Relaxed structures from a DFT study of C2H2 adsorbed on Si-terminated Mo5Si3(110)

They can include metastable forms and reference structures, such as a clean host or a free molecule. Learned potentials proposed many of the starting structures, and made any amorphous part.

A slab (C2H2Mo30Si24), relaxed in rev-vdW-DF2 with the first 21 atoms held:
58
Lattice="10.0396 0 0 -0.743 10.012 0 0 0 22.5" pbc="T T F"
Si 9.141 0.834 6
Si 7.344 2.503 6
Si 5.547 4.172 6
Si 3.75 5.84 6
Si 1.953 7.509 6
Si 0.156 9.178 6
Mo 6.842 0.161 7.01
Mo 1.4 1.508 7.01
Mo 3.248 3.498 7.01
Mo 7.846 4.845 7.01
Mo -0.346 6.835 7.01
Mo 4.251 8.183 7.01
Si 4.121 0.834 7.129
Si 0.527 4.172 7.129
Si 6.973 7.509 7.129
Mo 8.93 2.409 8.058
Mo 5.758 2.597 8.058
Mo 5.335 5.746 8.058
Mo 2.164 5.935 8.058
Mo 1.741 9.083 8.058
Mo 8.61 9.272 8.058
Mo 5.011 0.015 9.426
Si 0.775 0.829 9.383
Si 7.476 0.839 9.385
Mo 3.243 1.641 9.42
Mo 1.422 3.339 9.42
Si 3.891 4.157 9.372
Si 7.223 4.17 9.374
Mo 7.862 6.671 9.444
Si 0.265 7.504 9.397
Si 3.638 7.514 9.37
Mo 6.099 8.323 9.42
Mo -0.346 4.974 9.527
Mo 8.963 2.461 10.746
Mo 5.758 2.591 10.713
Mo 5.357 5.739 10.748
Mo 2.159 5.911 10.683
Mo 1.754 9.081 10.714
Mo 8.614 9.257 10.736
Mo 6.849 0.15 11.733
Mo 1.424 1.49 11.738
Mo 3.266 3.47 11.721
Mo 4.271 8.193 11.722
Si 4.13 0.825 11.83
Mo 7.762 4.857 11.835
Si 6.944 7.546 11.792
Si 0.663 4.085 11.949
Mo -0.339 6.795 11.854
Si 9.151 0.854 12.75
Si 7.338 2.473 12.748
Si 3.717 5.834 12.729
Si 1.99 7.518 12.72
Si 5.494 4.142 12.807
Si 0.161 9.175 12.781
C 0.121 5.142 13.451
C 8.812 5.471 13.544
H 0.844 5.286 14.27
H 8.391 5.912 14.458

A slab (C2H2Mo30Si24), relaxed in rev-vdW-DF2 with the first 21 atoms held:
58
Lattice="10.0396 0 0 -0.743 10.012 0 0 0 22.5" pbc="T T F"
Si 9.141 0.834 6
Si 7.344 2.503 6
Si 5.547 4.172 6
Si 3.75 5.84 6
Si 1.953 7.509 6
Si 0.156 9.178 6
Mo 6.842 0.161 7.01
Mo 1.4 1.508 7.01
Mo 3.248 3.498 7.01
Mo 7.846 4.845 7.01
Mo -0.346 6.835 7.01
Mo 4.251 8.183 7.01
Si 4.121 0.834 7.129
Si 0.527 4.172 7.129
Si 6.973 7.509 7.129
Mo 8.93 2.409 8.058
Mo 5.758 2.597 8.058
Mo 5.335 5.746 8.058
Mo 2.164 5.935 8.058
Mo 1.741 9.083 8.058
Mo 8.61 9.272 8.058
Mo 5.001 0.018 9.432
Si 0.779 0.83 9.381
Si 7.455 0.853 9.39
Mo 3.242 1.652 9.432
Mo 1.41 3.357 9.425
Si 3.893 4.16 9.39
Si 7.217 4.169 9.415
Mo -0.356 4.989 9.415
Mo 7.853 6.688 9.415
Si 0.28 7.509 9.376
Si 3.621 7.513 9.381
Mo 6.095 8.329 9.425
Mo 8.978 2.401 10.728
Mo 5.325 5.793 10.729
Mo 2.128 5.912 10.723
Mo 1.749 9.091 10.738
Mo 8.59 9.235 10.723
Mo 5.76 2.599 10.843
Mo 6.814 0.051 11.73
Mo 1.421 1.521 11.739
Mo 3.14 3.461 11.73
Mo -0.378 6.802 11.724
Mo 4.263 8.205 11.738
Si 4.117 0.83 11.827
Si 0.493 4.176 11.829
Mo 7.886 4.889 11.819
Si 6.979 7.476 11.829
Si 9.154 0.76 12.73
Si 7.403 2.353 12.748
Si 5.393 4.219 12.748
Si 3.675 5.848 12.729
Si 1.93 7.504 12.757
Si 0.153 9.155 12.757
C 7.76 3.726 13.946
C 6.735 4.677 13.946
H 8.648 3.791 14.584
H 6.734 5.568 14.583

A slab (C2H2Mo30Si24), relaxed in rev-vdW-DF2 with the first 21 atoms held:
58
Lattice="10.0396 0 0 -0.743 10.012 0 0 0 22.5" pbc="T T F"
Si 9.141 0.834 6
Si 7.344 2.503 6
Si 5.547 4.172 6
Si 3.75 5.84 6
Si 1.953 7.509 6
Si 0.156 9.178 6
Mo 6.842 0.161 7.01
Mo 1.4 1.508 7.01
Mo 3.248 3.498 7.01
Mo 7.846 4.845 7.01
Mo -0.346 6.835 7.01
Mo 4.251 8.183 7.01
Si 4.121 0.834 7.129
Si 0.527 4.172 7.129
Si 6.973 7.509 7.129
Mo 8.93 2.409 8.058
Mo 5.758 2.597 8.058
Mo 5.335 5.746 8.058
Mo 2.164 5.935 8.058
Mo 1.741 9.083 8.058
Mo 8.61 9.272 8.058
Mo 5.002 0.016 9.423
Si 0.782 0.842 9.392
Si 7.471 0.829 9.379
Si 3.866 4.164 9.392
Si 7.217 4.177 9.379
Mo -0.354 4.99 9.423
Mo 7.858 6.687 9.433
Si 0.274 7.512 9.38
Si 3.631 7.506 9.38
Mo 6.087 8.331 9.433
Mo 3.243 1.65 9.484
Mo 1.405 3.356 9.484
Mo 8.918 2.437 10.717
Mo 5.77 2.57 10.717
Mo 5.337 5.748 10.707
Mo 2.135 5.943 10.717
Mo 1.77 9.074 10.717
Mo 8.608 9.27 10.707
Mo 6.782 0.152 11.737
Mo 7.906 4.855 11.737
Mo -0.35 6.774 11.737
Mo 4.256 8.244 11.738
Si 6.973 7.509 11.825
Si 4.041 0.91 11.869
Mo 1.289 1.388 11.865
Mo 3.359 3.618 11.865
Si 0.607 4.096 11.869
Si 7.344 2.503 12.737
Si 1.953 7.509 12.736
Si 9.055 0.799 12.758
Si 5.633 4.207 12.758
Si 3.778 5.929 12.758
Si 0.128 9.089 12.759
C 2.875 1.992 13.215
C 1.773 3.014 13.214
H 3.221 1.67 14.203
H 1.427 3.337 14.203

A slab (C2H2Mo30Si24), relaxed in rev-vdW-DF2 with the first 21 atoms held:
58
Lattice="10.0396 0 0 -0.743 10.012 0 0 0 22.5" pbc="T T F"
Si 9.141 0.834 6
Si 7.344 2.503 6
Si 5.547 4.172 6
Si 3.75 5.84 6
Si 1.953 7.509 6
Si 0.156 9.178 6
Mo 6.842 0.161 7.01
Mo 1.4 1.508 7.01
Mo 3.248 3.498 7.01
Mo 7.846 4.845 7.01
Mo -0.346 6.835 7.01
Mo 4.251 8.183 7.01
Si 4.121 0.834 7.129
Si 0.527 4.172 7.129
Si 6.973 7.509 7.129
Mo 8.93 2.409 8.058
Mo 5.758 2.597 8.058
Mo 5.335 5.746 8.058
Mo 2.164 5.935 8.058
Mo 1.741 9.083 8.058
Mo 8.61 9.272 8.058
Mo 5.003 0.011 9.425
Si 0.785 0.809 9.377
Si 7.469 0.842 9.383
Mo 3.239 1.635 9.427
Mo 1.421 3.336 9.416
Si 3.889 4.154 9.371
Si 7.232 4.159 9.387
Mo 7.85 6.684 9.418
Si 0.279 7.504 9.377
Si 3.628 7.517 9.382
Mo 6.09 8.323 9.427
Mo -0.346 4.977 9.492
Mo 8.982 2.453 10.742
Mo 5.753 2.578 10.735
Mo 5.367 5.747 10.724
Mo 2.16 5.882 10.682
Mo 8.576 9.257 10.72
Mo 1.732 9.041 10.781
Mo 6.804 0.127 11.726
Mo 1.41 1.532 11.709
Mo 3.261 3.449 11.717
Si 4.114 0.807 11.827
Mo 7.804 4.881 11.762
Mo -0.425 6.87 11.755
Si 6.945 7.515 11.838
Mo 4.266 8.169 11.752
Si 0.647 4.13 11.942
Si 9.113 0.834 12.738
Si 7.356 2.496 12.744
Si 3.763 5.8 12.705
Si 5.542 4.145 12.781
Si 1.939 7.356 12.804
Si 0.12 9.233 12.758
C -0.019 5.214 13.357
C 0.589 6.44 13.775
H 9.284 4.782 14.057
H 0.191 6.908 14.683
